Relaxed structures from a DFT study of interstitial F in amorphous In-Ga-Zn oxide (In:Ga:Zn = 1:2:1)

They can include metastable forms and reference structures, such as a clean host or a free molecule. Learned potentials proposed many of the starting structures, and made any amorphous part.

A periodic cell (FGa36In18O99Zn18, charge -1), relaxed in r2SCAN:
172
Lattice="13.0226 0 0 0 13.0226 0 0 0 13.0226" pbc="T T T"
O 11.03 12.949 0.108
O 0.898 12.155 0.205
Zn 7.066 1.577 0.261
O 2.107 6.548 0.43
O 6.493 9.19 0.428
Ga 5.974 7.418 0.542
Zn 9.029 6.906 0.705
O 4.076 11.129 0.723
O 10.891 2.897 0.856
O 7.321 3.573 0.909
O 6.021 0.006 1.043
Ga 10.918 9.173 1
Zn 2.223 11 1.06
O 1.44 9.296 1.328
O 8.633 1.219 1.526
O 9.911 5.389 1.625
O 11.957 7.692 1.559
In 12.359 12.2 1.592
O 4.551 2.444 1.692
O 9.298 8.568 1.715
In 5.945 10.848 1.745
In 5.551 4.439 2.006
In 9.12 3.225 2.064
O 11.653 10.397 2.116
In 1.628 5.574 2.171
O 5.629 6.615 2.168
O 8.069 11.369 2.181
Zn 12.432 2.914 2.292
Ga 11.489 6.092 2.316
O 12.779 4.806 2.425
Zn 5.054 0.668 2.65
O 1.372 2.323 2.614
O 3.318 4.609 2.695
Zn 0.282 8.611 2.704
Ga 8.223 0.068 2.857
O 12.259 0.872 2.93
Ga 3.139 2.795 2.917
Ga 8.469 9.69 2.917
O 1.046 11.929 3.052
O 6.711 9.238 3.155
O 1.173 7.027 3.542
O 5.134 11.734 3.528
Ga 1.129 0.752 3.561
O 10.717 3.059 3.573
Ga 5.641 7.834 3.595
O 4.039 8.735 3.722
O 6.779 0.795 3.809
O 3.471 1.18 3.806
O 8.101 3.926 3.809
O 5.315 3.722 3.985
O 9.64 0.071 4.098
Ga 10.978 1.344 4.238
O 11.133 6.449 4.166
Zn 3.743 10.627 4.292
O 9.497 9.773 4.427
O 12.6 9.157 4.497
Ga 0.35 10.865 4.474
Zn 10.798 8.405 4.601
In 9.732 4.846 4.713
In 2.628 7.758 4.872
In 6.83 2.669 4.988
O 5.916 6.689 4.987
O 1.985 10.201 5.08
Ga 5.963 12.443 5.11
Ga 4.949 5.111 5.153
Zn 12.927 6.02 5.212
O 1.243 0.769 5.387
O 0.64 4.212 5.466
O 3.269 5.662 5.548
In 9.742 11.546 5.484
O 12.139 11.695 5.561
O 7.495 11.661 5.785
In 3.309 0.862 5.915
O 11.649 1.336 5.924
O 8.93 6.337 6.006
O 4.08 11.885 5.951
O 5.614 1.012 6.16
O 1.083 7.271 6.194
Zn 12.245 3.183 6.274
O 10.364 3.73 6.276
Ga 2.217 4.33 6.36
O 6.022 4.405 6.527
Zn 7.096 6.172 6.531
Ga 12.896 0.064 6.614
O 8.035 2.074 6.569
O 3.312 2.855 6.606
O 3.605 8.618 6.633
Zn 12.876 8.753 6.555
O 10.9 8.65 6.807
O 11.852 6.016 7.015
In 2.664 10.627 7.1
Ga 10.271 6.848 7.172
Ga 9.413 2.901 7.531
O 10.123 11.513 7.54
O 1.439 12.41 7.527
Ga 6.919 0.987 7.591
Zn 7.216 10.889 7.565
Zn 4.877 3.324 7.727
Ga 5.016 8.478 7.808
O 6.469 7.39 7.921
O 1.071 9.373 7.945
In 2.141 7.316 7.987
O 2.041 5.12 8.067
O 8.353 9.424 8.092
O 5.43 10.251 8.129
O 12.419 3.295 8.174
Ga 10.144 9.746 8.155
O 12.198 0.299 8.461
O 7.35 12.549 8.561
O 9.452 1.457 8.705
O 6.024 2.064 8.749
In 12.75 5.241 8.78
O 9.445 7.014 8.807
Ga 10.399 12.926 8.768
O 9.111 4.046 8.948
O 3.844 7.832 9.074
Ga 7.819 7.9 9.075
O 2.905 11.08 9.21
O 0.626 7.036 9.425
Ga 1.328 12.158 9.358
O 4.072 3.527 9.567
In 12.786 2.032 9.699
Ga 4.636 10.862 9.706
Ga 2.588 4.552 9.796
O 10.956 9.393 9.784
Ga 9.427 5.515 10.019
In 0.668 9.016 10.056
O 11.291 5.702 10.231
F 7.606 6.245 10.211
O 0.942 3.849 10.31
O 1.245 0.663 10.423
Ga 5.519 2.725 10.377
O 0.316 11.017 10.377
O 10.133 12.172 10.417
Zn 7.066 12.762 10.427
In 8.959 2.603 10.521
O 5.13 12.383 10.571
O 3.092 5.984 10.797
O 8.059 8.791 10.754
O 5.187 9.445 10.799
O 7.009 3.615 10.873
Ga 3.882 7.936 10.899
Zn 11.587 11.089 10.947
O 11.048 2.181 10.95
Ga 9.849 8.877 11.188
O 2.366 8.855 11.407
O 8.124 0.986 11.634
O 9.172 4.548 11.708
Ga 11.956 6.687 11.653
Ga 6.762 9.713 11.712
O 12.872 8.246 11.925
O 7.428 11.399 11.872
O 5.292 1.84 11.985
O 10.248 7.387 12.181
Ga 1.34 0.64 12.297
Zn 0.718 3.923 12.264
Ga 7.2 4.657 12.352
O 10.396 10.183 12.449
In 9.235 12.256 12.364
Ga 3.515 5.604 12.545
O 4.563 7.235 12.461
In 4.615 12.755 12.523
Ga 11.414 1.654 12.655
O 0.202 2.02 12.721
O 12.446 5.279 12.718
O 2.579 3.931 12.805
O 3.008 1.015 12.869
Zn 10.688 4.549 12.86
O 5.083 4.565 12.931
Ga 1.479 8.197 12.9
Ga 3.929 2.696 12.973
O 7.369 6.377 12.991

A periodic cell (FGa36In18O99Zn18, charge -1), relaxed in HSE06:
172
Lattice="13.0226 0 0 0 13.0226 0 0 0 13.0226" pbc="T T T"
O 11.011 12.96 0.123
O 0.895 12.165 0.209
Zn 7.088 1.577 0.265
O 2.125 6.537 0.437
O 6.467 9.201 0.423
Ga 5.971 7.422 0.539
Zn 9.031 6.903 0.721
O 4.086 11.151 0.726
O 10.883 2.895 0.863
O 7.324 3.587 0.923
O 6.026 0.01 1.038
Ga 10.9 9.169 0.993
Zn 2.227 10.978 1.004
O 1.441 9.286 1.301
O 8.624 1.248 1.566
O 9.924 5.391 1.634
O 11.937 7.693 1.568
In 12.353 12.189 1.581
O 4.533 2.443 1.673
O 9.282 8.583 1.712
In 5.941 10.856 1.756
In 5.524 4.44 1.99
In 9.123 3.237 2.08
O 11.65 10.394 2.087
In 1.648 5.597 2.189
O 5.606 6.619 2.159
O 8.045 11.377 2.219
Zn 12.424 2.929 2.304
Ga 11.499 6.09 2.329
O 12.803 4.822 2.405
O 1.353 2.281 2.628
Zn 5.076 0.681 2.653
O 3.299 4.575 2.693
Zn 0.277 8.617 2.688
Ga 8.224 0.076 2.871
O 12.228 0.853 2.922
Ga 3.112 2.766 2.889
Ga 8.456 9.694 2.924
O 6.703 9.231 3.141
O 1.006 11.923 3.063
O 1.2 7.056 3.529
O 5.141 11.735 3.537
Ga 1.058 0.73 3.576
O 10.734 3.062 3.577
Ga 5.633 7.833 3.587
O 4.04 8.735 3.745
O 6.785 0.804 3.823
O 3.526 1.212 3.815
O 8.143 3.911 3.839
O 5.366 3.76 3.964
O 9.628 0.081 4.125
Ga 10.97 1.346 4.238
O 11.136 6.437 4.176
Zn 3.753 10.625 4.319
O 9.492 9.776 4.426
O 12.601 9.161 4.495
Ga 0.345 10.866 4.49
Zn 10.803 8.415 4.611
In 9.747 4.842 4.738
In 2.628 7.763 4.88
In 6.836 2.679 4.984
O 5.92 6.697 4.978
Ga 4.959 5.119 5.141
O 1.979 10.209 5.094
Ga 5.968 12.451 5.108
Zn 12.919 6.011 5.249
O 1.265 0.731 5.386
O 0.643 4.214 5.484
O 3.275 5.658 5.524
In 9.718 11.543 5.483
O 12.131 11.69 5.57
O 7.487 11.653 5.782
In 3.326 0.875 5.886
O 11.69 1.341 5.896
O 8.938 6.326 6.018
O 4.068 11.897 5.96
O 5.616 1.009 6.158
O 1.087 7.273 6.19
Zn 12.247 3.18 6.3
O 10.358 3.711 6.287
Ga 2.229 4.333 6.355
O 6.011 4.412 6.521
Zn 7.091 6.187 6.525
Ga 12.896 0.052 6.614
O 8.008 2.095 6.585
O 3.306 2.849 6.608
O 3.6 8.621 6.639
Zn 12.884 8.756 6.565
O 10.899 8.646 6.816
O 11.844 6.015 7.036
In 2.654 10.636 7.102
Ga 10.268 6.85 7.184
Ga 9.39 2.906 7.54
O 10.109 11.513 7.529
O 1.406 12.378 7.539
Ga 6.897 0.998 7.595
Zn 7.205 10.896 7.571
Zn 4.868 3.334 7.729
Ga 5.009 8.483 7.812
O 6.464 7.401 7.921
In 2.15 7.31 7.974
O 1.091 9.359 7.953
O 2.066 5.127 8.057
O 8.343 9.426 8.098
Ga 10.127 9.748 8.148
O 5.424 10.25 8.136
O 12.431 3.31 8.193
O 12.183 0.325 8.441
O 7.337 12.563 8.558
O 9.449 1.462 8.708
Ga 10.398 12.934 8.748
O 6.004 2.066 8.754
In 12.75 5.247 8.793
O 9.428 7.008 8.806
O 9.112 4.04 8.963
O 3.84 7.826 9.069
Ga 7.811 7.9 9.075
O 2.915 11.097 9.203
O 0.643 7.031 9.402
Ga 1.328 12.145 9.364
O 4.088 3.558 9.576
In 12.776 2.031 9.697
Ga 4.635 10.859 9.711
Ga 2.591 4.562 9.789
O 10.918 9.386 9.777
Ga 9.422 5.513 10.021
In 0.718 8.995 10.056
O 11.283 5.73 10.22
F 7.6 6.239 10.21
O 0.952 3.847 10.297
O 1.21 0.65 10.421
Ga 5.527 2.746 10.378
O 0.327 10.983 10.363
O 10.173 12.176 10.395
Zn 7.062 12.762 10.43
In 8.972 2.604 10.529
O 5.138 12.358 10.6
O 3.089 5.989 10.796
O 8.045 8.775 10.759
O 5.191 9.44 10.792
O 7.026 3.604 10.894
Ga 3.895 7.924 10.892
Zn 11.59 11.037 10.908
O 11.052 2.177 10.96
Ga 9.83 8.869 11.188
O 2.384 8.844 11.411
O 8.146 0.983 11.633
O 9.18 4.553 11.708
Ga 11.945 6.687 11.657
Ga 6.758 9.716 11.712
O 7.471 11.384 11.847
O 12.898 8.22 11.902
O 5.292 1.845 11.972
Zn 0.726 3.921 12.248
O 10.255 7.402 12.198
Ga 1.332 0.643 12.292
In 9.268 12.249 12.305
Ga 7.213 4.658 12.365
O 4.577 7.223 12.446
O 10.398 10.175 12.434
Ga 3.522 5.599 12.534
In 4.619 12.769 12.531
Ga 11.413 1.656 12.666
O 0.198 2.019 12.719
O 12.442 5.272 12.694
O 3.008 1.014 12.827
O 2.591 3.926 12.776
Zn 10.689 4.547 12.874
O 5.086 4.567 12.931
Ga 1.489 8.173 12.891
Ga 3.93 2.692 12.953
O 7.369 6.378 13.005
